Relaxed point defects in Ni17Tm15Co16 (F-43m)

Each is one defect in a periodic cell, named by the atoms that it adds and removes. Nearby atoms may have rearranged, and its site needn't be the most stable one. Unless it was free, the lattice is the bulk crystal's, which may come from another functional.

One Ni vacancy (Co16Ni16Tm15, net moment 20 μB), relaxed in r2SCAN:
47
Lattice="7.0342 0 -7.0342 -7.0342 -7.0342 0 0 7.0342 -7.0342" pbc="T T T"
Tm 3.517 3.517 -14.001
Tm 1.438 1.438 -12.63
Tm 5.596 5.596 -12.63
Ni 0.931 -0.931 -11.359
Ni -0.931 0.931 -11.359
Co 4.415 2.619 -11.449
Co 2.619 4.415 -11.449
Tm 3.517 0.067 -10.551
Tm 0.067 3.517 -10.551
Tm 6.967 3.517 -10.551
Tm 3.517 6.967 -10.551
Co -0.872 -0.872 -9.676
Co 0.872 0.872 -9.676
Co 2.619 2.619 -9.653
Co 4.415 4.415 -9.653
Tm 1.786 -1.786 -8.82
Tm -1.786 1.786 -8.82
Tm 5.596 1.438 -8.472
Tm 1.438 5.596 -8.472
Ni 0.931 -4.325 -7.965
Ni 4.325 -0.931 -7.965
Ni -4.325 0.931 -7.965
Ni -0.931 4.325 -7.965
Co -0.872 -2.642 -7.906
Co -2.642 -0.872 -7.906
Co 2.642 0.872 -7.906
Co 0.872 2.642 -7.906
Tm 3.517 3.517 -7.101
Tm 0 0 -7.034
Co 0.872 -2.642 -6.162
Co 2.642 -0.872 -6.162
Co -2.642 0.872 -6.162
Co -0.872 2.642 -6.162
Ni -0.931 -4.325 -6.103
Ni -4.325 -0.931 -6.103
Ni 4.325 0.931 -6.103
Ni 0.931 4.325 -6.103
Tm -1.786 -1.786 -5.248
Tm 1.786 1.786 -5.248
Ni -2.648 -4.386 -4.386
Ni -4.386 -2.648 -4.386
Co 0.872 -0.872 -4.392
Co -0.872 0.872 -4.392
Ni -0.931 -0.931 -2.709
Ni 0.931 0.931 -2.709
Ni -4.386 -4.386 -2.648
Ni -2.648 -2.648 -2.648
